Relaxed structures from a DFT study of these cases:
- bis(ethylcyclopentadienyl)ruthenium adsorbed on a full inhibitor layer of acetylacetone (enol) (bound by Hacac → C5H7O2* + ½ H2; 3.4 per nm²) on bare TiN(100)
- the reaction [C5H7O2]* + Ru(EtCp)2 → EtCp* + [C5H7O2]Ru(EtCp)* (Ru(EtCp)2 = bis(ethylcyclopentadienyl)ruthenium) at a full inhibitor layer of acetylacetone (enol) (bound by Hacac → C5H7O2* + ½ H2; 3.4 per nm²) on bare TiN(100)
- bis(ethylcyclopentadienyl)ruthenium adsorbed on a full inhibitor layer of acetylacetone (enol) (bound by Hacac → C5H7O2* + ½ H2; 3.4 per nm²), less one molecule per cell, on bare TiN(100)
- the reaction Ru(EtCp)2 → C14H17Ru* + H* (by C-H scission, on the surface's metal atoms; Ru(EtCp)2 = bis(ethylcyclopentadienyl)ruthenium) at a full inhibitor layer of acetylacetone (enol) (bound by Hacac → C5H7O2* + ½ H2; 3.4 per nm²), less one molecule per cell, on bare TiN(100)
- the reaction [C5H7O2]* + Ru(EtCp)2 → EtCp* + [C5H7O2]Ru(EtCp)* (Ru(EtCp)2 = bis(ethylcyclopentadienyl)ruthenium) at a full inhibitor layer of acetylacetone (enol) (bound by Hacac → C5H7O2* + ½ H2; 3.4 per nm²), less one molecule per cell, on bare TiN(100)

They can include metastable forms and reference structures, such as a clean host or a free molecule. Learned potentials proposed many of the starting structures, and made any amorphous part.

A slab (C25H35N80O10Ti80), relaxed in r2SCAN+rVV10 with the first 80 atoms held:
230
Lattice="13.3585 0 0 0 13.3585 0 0 0 25" pbc="T T F"
N 0 0 6
N 6.679 0 6
Ti 4.676 0.668 6
Ti 11.355 0.668 6
N 2.672 1.336 6
N 9.351 1.336 6
Ti 0.668 2.004 6
Ti 7.347 2.004 6
N 5.343 2.672 6
N 12.023 2.672 6
Ti 3.34 3.34 6
Ti 10.019 3.34 6
N 1.336 4.008 6
N 8.015 4.008 6
Ti 6.011 4.676 6
Ti 12.691 4.676 6
N 4.008 5.343 6
N 10.687 5.343 6
Ti 2.004 6.011 6
Ti 8.683 6.011 6
N 0 6.679 6
N 6.679 6.679 6
Ti 4.676 7.347 6
Ti 11.355 7.347 6
N 2.672 8.015 6
N 9.351 8.015 6
Ti 0.668 8.683 6
Ti 7.347 8.683 6
N 5.343 9.351 6
N 12.023 9.351 6
Ti 3.34 10.019 6
Ti 10.019 10.019 6
N 1.336 10.687 6
N 8.015 10.687 6
Ti 6.011 11.355 6
Ti 12.691 11.355 6
N 4.008 12.023 6
N 10.687 12.023 6
Ti 2.004 12.691 6
Ti 8.683 12.691 6
Ti 0 0 8.112
Ti 6.679 0 8.112
N 4.676 0.668 8.112
N 11.355 0.668 8.112
Ti 2.672 1.336 8.112
Ti 9.351 1.336 8.112
N 0.668 2.004 8.112
N 7.347 2.004 8.112
Ti 5.343 2.672 8.112
Ti 12.023 2.672 8.112
N 3.34 3.34 8.112
N 10.019 3.34 8.112
Ti 1.336 4.008 8.112
Ti 8.015 4.008 8.112
N 6.011 4.676 8.112
N 12.691 4.676 8.112
Ti 4.008 5.343 8.112
Ti 10.687 5.343 8.112
N 2.004 6.011 8.112
N 8.683 6.011 8.112
Ti 0 6.679 8.112
Ti 6.679 6.679 8.112
N 4.676 7.347 8.112
N 11.355 7.347 8.112
Ti 2.672 8.015 8.112
Ti 9.351 8.015 8.112
N 0.668 8.683 8.112
N 7.347 8.683 8.112
Ti 5.343 9.351 8.112
Ti 12.023 9.351 8.112
N 3.34 10.019 8.112
N 10.019 10.019 8.112
Ti 1.336 10.687 8.112
Ti 8.015 10.687 8.112
N 6.011 11.355 8.112
N 12.691 11.355 8.112
Ti 4.008 12.023 8.112
Ti 10.687 12.023 8.112
N 2.004 12.691 8.112
N 8.683 12.691 8.112
N 0.002 0.001 10.243
N 6.678 0.005 10.242
Ti 4.641 0.663 10.223
Ti 11.32 0.652 10.226
Ti 0.699 2.005 10.228
Ti 7.376 2.009 10.232
N 5.342 2.676 10.239
N 12.022 2.668 10.236
Ti 3.31 3.335 10.235
Ti 9.99 3.33 10.231
Ti 6.042 4.694 10.224
Ti 12.723 4.682 10.215
N 4.007 5.341 10.245
N 10.688 5.337 10.24
Ti 1.98 6.023 10.23
Ti 8.656 6 10.215
Ti 11.377 7.34 10.222
Ti 4.672 7.35 10.233
N 9.359 8.014 10.235
Ti 0.693 8.675 10.228
Ti 7.342 8.657 10.208
N 12.029 9.35 10.237
N 5.34 9.352 10.238
Ti 3.321 10.029 10.227
Ti 10.025 10.047 10.21
N 8.01 10.689 10.237
Ti 5.992 11.361 10.225
Ti 12.697 11.351 10.23
Ti 2.032 12.681 10.231
Ti 8.711 12.706 10.221
N 2.672 1.334 10.27
N 9.351 1.337 10.269
N 1.336 4.01 10.263
N 8.013 4.006 10.26
N -0.001 6.684 10.261
N 6.672 6.682 10.259
N 2.677 8.015 10.267
N 1.333 10.687 10.265
N 4.011 12.019 10.264
N 10.694 12.021 10.259
Ti 5.338 2.676 12.212
Ti 12.012 2.669 12.208
Ti 10.683 5.347 12.22
Ti 4.005 5.356 12.226
Ti 9.35 8.017 12.209
Ti 5.353 9.347 12.224
Ti 12.019 9.353 12.221
Ti 8.021 10.683 12.211
Ti 13.356 13.347 12.219
Ti 6.679 13.354 12.218
N 4.699 0.676 12.327
N 11.378 0.67 12.332
N 0.65 1.996 12.335
N 7.328 1.996 12.342
N 5.985 4.675 12.323
N 12.663 4.672 12.298
N 2.016 6.006 12.32
N 8.708 6.024 12.32
N 4.681 7.346 12.341
N 11.332 7.352 12.348
N 0.655 8.683 12.3
N 7.36 8.703 12.334
N 3.358 10.013 12.301
N 10.013 9.995 12.34
N 12.689 11.352 12.33
N 1.99 12.695 12.31
N 8.662 12.681 12.326
Ti 2.671 1.328 12.43
Ti 9.357 1.328 12.434
N 3.353 3.354 12.367
N 10.036 3.353 12.356
Ti 1.338 3.999 12.388
Ti 8.022 4.003 12.391
Ti 0.011 6.677 12.394
Ti 6.7 6.677 12.41
Ti 2.682 8.025 12.432
Ti 1.342 10.682 12.426
N 6.038 11.346 12.354
Ti 4.006 12.022 12.416
Ti 10.683 12.022 12.415
O 2.764 1.268 14.419
O 9.476 1.287 14.421
O 1.009 4.115 14.4
O 7.774 4.165 14.374
O 13.243 6.722 14.403
O 6.758 6.808 14.416
O 2.631 8.075 14.381
O 1.338 10.634 14.374
O 4.033 12.037 14.375
O 10.617 11.979 14.379
H 12.116 2.125 14.824
H 5.492 2.424 14.854
H 0.473 1.772 15.113
C 13.355 3.867 15.124
H 7.125 1.874 15.225
C 6.867 4.007 15.247
C 12.544 6.22 15.338
C 13.007 2.424 15.398
H 11.032 7.712 15.386
C 6.37 2.611 15.491
C 3.251 1.271 15.594
C 6.378 6.419 15.563
C 2.229 8.077 15.587
C 1.284 10.404 15.62
C 10.472 12.113 15.632
C 4.259 12.328 15.587
C 9.758 1.159 15.652
C 12.529 4.861 15.677
H 3.26 3.4 15.771
H 1.858 6.01 15.832
H 9.698 3.282 15.896
H 5.824 10.914 15.895
C 6.308 5.076 15.963
H 5.202 8.139 16.018
H 13.295 12.02 15.989
C 11.681 7.189 16.095
H 11.571 10.341 16.113
C 3.935 0.197 16.182
C 1.645 9.186 16.219
H 3.481 6.491 16.279
C 2.432 6.792 16.337
H 9.828 10.186 16.257
C 10.151 13.318 16.266
H 12.734 2.271 16.444
C 3.05 2.53 16.398
H 11.801 4.544 16.413
C 10.67 10.861 16.444
C 4.915 11.249 16.403
C 9.613 2.389 16.515
H 6.022 2.465 16.514
C 5.958 7.515 16.503
H 12.328 7.946 16.548
H 4.24 10.39 16.454
C 0.799 11.549 16.466
H 1.588 12.307 16.515
H 2.004 2.616 16.701
H 6.822 8.155 16.699
H 5.754 4.848 16.866
H 11.076 6.712 16.864
H 8.625 2.41 16.983
H 4.239 0.327 17.213
H 10.353 2.404 17.316
H 3.672 2.551 17.292
H 1.457 9.096 17.282
H 10.211 13.329 17.348
H 2.128 6.857 17.381
H 5.161 11.573 17.414
H 5.575 7.14 17.451
H 10.728 11.057 17.514
H 0.544 11.244 17.481

A slab (C39H53N80O10RuTi80, net moment 1 μB), relaxed in r2SCAN+rVV10 with the first 80 atoms held:
263
Lattice="13.3585 0 0 0 13.3585 0 0 0 30" pbc="T T F"
N 0 0 6
N 6.679 0 6
Ti 4.676 0.668 6
Ti 11.355 0.668 6
N 2.672 1.336 6
N 9.351 1.336 6
Ti 0.668 2.004 6
Ti 7.347 2.004 6
N 5.343 2.672 6
N 12.023 2.672 6
Ti 3.34 3.34 6
Ti 10.019 3.34 6
N 1.336 4.008 6
N 8.015 4.008 6
Ti 6.011 4.676 6
Ti 12.691 4.676 6
N 4.008 5.343 6
N 10.687 5.343 6
Ti 2.004 6.011 6
Ti 8.683 6.011 6
N 0 6.679 6
N 6.679 6.679 6
Ti 4.676 7.347 6
Ti 11.355 7.347 6
N 2.672 8.015 6
N 9.351 8.015 6
Ti 0.668 8.683 6
Ti 7.347 8.683 6
N 5.343 9.351 6
N 12.023 9.351 6
Ti 3.34 10.019 6
Ti 10.019 10.019 6
N 1.336 10.687 6
N 8.015 10.687 6
Ti 6.011 11.355 6
Ti 12.691 11.355 6
N 4.008 12.023 6
N 10.687 12.023 6
Ti 2.004 12.691 6
Ti 8.683 12.691 6
Ti 0 0 8.112
Ti 6.679 0 8.112
N 4.676 0.668 8.112
N 11.355 0.668 8.112
Ti 2.672 1.336 8.112
Ti 9.351 1.336 8.112
N 0.668 2.004 8.112
N 7.347 2.004 8.112
Ti 5.343 2.672 8.112
Ti 12.023 2.672 8.112
N 3.34 3.34 8.112
N 10.019 3.34 8.112
Ti 1.336 4.008 8.112
Ti 8.015 4.008 8.112
N 6.011 4.676 8.112
N 12.691 4.676 8.112
Ti 4.008 5.343 8.112
Ti 10.687 5.343 8.112
N 2.004 6.011 8.112
N 8.683 6.011 8.112
Ti 0 6.679 8.112
Ti 6.679 6.679 8.112
N 4.676 7.347 8.112
N 11.355 7.347 8.112
Ti 2.672 8.015 8.112
Ti 9.351 8.015 8.112
N 0.668 8.683 8.112
N 7.347 8.683 8.112
Ti 5.343 9.351 8.112
Ti 12.023 9.351 8.112
N 3.34 10.019 8.112
N 10.019 10.019 8.112
Ti 1.336 10.687 8.112
Ti 8.015 10.687 8.112
N 6.011 11.355 8.112
N 12.691 11.355 8.112
Ti 4.008 12.023 8.112
Ti 10.687 12.023 8.112
N 2.004 12.691 8.112
N 8.683 12.691 8.112
N 6.679 0.004 10.247
N 13.355 0.002 10.24
Ti 4.64 0.659 10.223
Ti 11.315 0.655 10.223
Ti 0.702 2.005 10.228
Ti 7.383 2.007 10.235
N 5.343 2.671 10.24
N 12.022 2.669 10.236
Ti 3.311 3.336 10.238
Ti 9.99 3.337 10.229
Ti 6.042 4.686 10.221
Ti 12.723 4.683 10.217
N 4.007 5.341 10.248
N 10.688 5.342 10.24
Ti 1.98 6.023 10.232
Ti 8.652 6 10.217
Ti 4.676 7.348 10.236
Ti 11.379 7.343 10.225
N 9.359 8.016 10.239
Ti 0.697 8.671 10.225
Ti 7.353 8.69 10.213
N 5.339 9.351 10.241
N 12.023 9.351 10.239
Ti 3.32 10.032 10.225
Ti 9.992 10.058 10.216
N 8.011 10.689 10.232
Ti 6.029 11.348 10.228
Ti 12.697 11.346 10.226
Ti 2.022 12.685 10.223
Ti 8.7 12.675 10.234
N 2.672 1.334 10.271
N 9.349 1.331 10.272
N 1.336 4.011 10.266
N 8.013 4.006 10.259
N -0.001 6.684 10.261
N 6.673 6.687 10.258
N 2.681 8.014 10.267
N 1.333 10.686 10.262
N 4.016 12.018 10.255
N 10.693 12.021 10.261
Ti 5.338 2.671 12.214
Ti 12.012 2.67 12.207
Ti 4.009 5.357 12.232
Ti 10.684 5.351 12.22
Ti 9.35 8.022 12.216
Ti 5.353 9.346 12.228
Ti 12.023 9.349 12.219
Ti 6.68 13.35 12.225
Ti 13.355 13.35 12.214
N 4.698 0.676 12.324
N 11.378 0.675 12.323
N 0.651 1.995 12.335
N 7.329 1.993 12.343
N 5.987 4.675 12.316
N 12.663 4.672 12.299
N 2.018 6.005 12.322
N 8.708 6.024 12.321
N 4.682 7.346 12.345
N 0.656 8.683 12.299
N 7.357 8.692 12.307
N 3.356 10.011 12.294
N 10.022 9.997 12.335
N 6.021 11.349 12.328
N 12.691 11.351 12.32
N 1.985 12.695 12.297
N 8.666 12.684 12.321
Ti 2.672 1.327 12.438
Ti 9.362 1.333 12.44
N 3.353 3.352 12.372
N 10.035 3.352 12.356
Ti 1.338 3.997 12.394
Ti 8.023 4.002 12.392
Ti 0.012 6.678 12.397
Ti 6.701 6.676 12.402
N 11.334 7.354 12.353
Ti 2.682 8.026 12.434
Ti 1.338 10.683 12.422
Ti 3.996 12.019 12.392
Ti 10.69 12.021 12.417
Ti 8.008 10.678 12.45
H 7.949 10.638 14.227
O 3.984 12.062 14.32
O 2.753 1.258 14.439
O 9.472 1.283 14.426
O 0.996 4.103 14.406
O 7.753 4.152 14.372
O 13.257 6.723 14.405
O 6.769 6.816 14.397
O 2.63 8.089 14.386
O 1.335 10.643 14.365
O 10.687 12.031 14.358
H 12.058 2.154 14.802
H 5.395 2.443 14.811
H 0.407 1.763 15.098
C 13.334 3.868 15.122
H 7.03 1.866 15.163
C 6.803 4.005 15.203
C 12.559 6.232 15.348
C 12.954 2.429 15.381
C 6.287 2.613 15.435
H 11.065 7.741 15.416
C 6.354 6.425 15.53
C 4.302 12.314 15.519
C 3.227 1.216 15.62
C 2.259 8.115 15.601
C 1.3 10.437 15.616
H 5.978 11.025 15.636
C 10.439 12.081 15.6
C 9.683 1.107 15.667
C 12.523 4.872 15.681
H 3.132 3.331 15.92
C 6.223 5.076 15.895
H 1.829 6.07 15.935
H 9.616 3.22 15.977
H 5.196 8.144 16.025
H 9.818 10.12 16.036
H 13.264 12.013 15.974
C 11.721 7.213 16.115
H 11.566 10.329 16.058
C 3.96 0.15 16.166
H 3.497 6.497 16.243
C 1.692 9.236 16.23
H 4.463 10.324 16.195
C 5.069 11.236 16.214
C 10.622 10.795 16.349
C 10.041 13.247 16.263
H 12.67 2.275 16.424
H 11.793 4.562 16.419
C 2.469 6.843 16.371
C 0.793 11.585 16.446
C 2.956 2.416 16.49
H 5.944 2.466 16.46
C 5.964 7.516 16.485
H 1.558 12.37 16.464
C 9.497 2.308 16.561
H 12.383 7.965 16.553
H 6.83 8.162 16.655
H 1.903 2.431 16.782
H 5.633 4.849 16.776
H 11.124 6.746 16.896
H 8.487 2.312 16.98
H 4.291 0.26 17.191
H 5.329 11.474 17.243
H 1.528 9.162 17.298
H 7.672 10.854 17.331
H 10.013 13.211 17.345
H 6.821 0.082 17.403
H 10.194 2.29 17.4
H 3.561 2.409 17.396
H 2.244 6.948 17.432
H 5.606 7.133 17.439
H 10.58 10.923 17.43
H 0.564 11.295 17.471
H 4.429 9.123 18.296
H 3.29 11.519 18.298
C 7.812 11.03 18.388
C 6.987 0.086 18.475
H 5.946 1.936 18.787
H 8.802 9.152 19.086
C 7.516 12.274 19.064
C 6.741 1.337 19.24
H 7.632 1.979 19.281
C 4.643 9.388 19.321
C 8.426 10.138 19.312
H 2.746 0.322 19.374
C 3.229 11.57 19.388
H 2.206 11.26 19.643
H 4.467 13.32 19.609
C 3.453 13.001 19.855
Ru 6.4 10.52 19.984
C 4.173 10.57 19.976
H 5.868 7.664 20.063
H 6.452 1.133 20.274
C 5.393 8.614 20.257
C 7.866 12.068 20.453
C 8.46 10.779 20.59
H 3.324 13.096 20.935
H 7.765 12.797 21.242
C 4.668 10.533 21.319
C 5.407 9.322 21.497
H 8.864 10.361 21.499
H 4.492 11.278 22.08
H 5.893 9.003 22.406
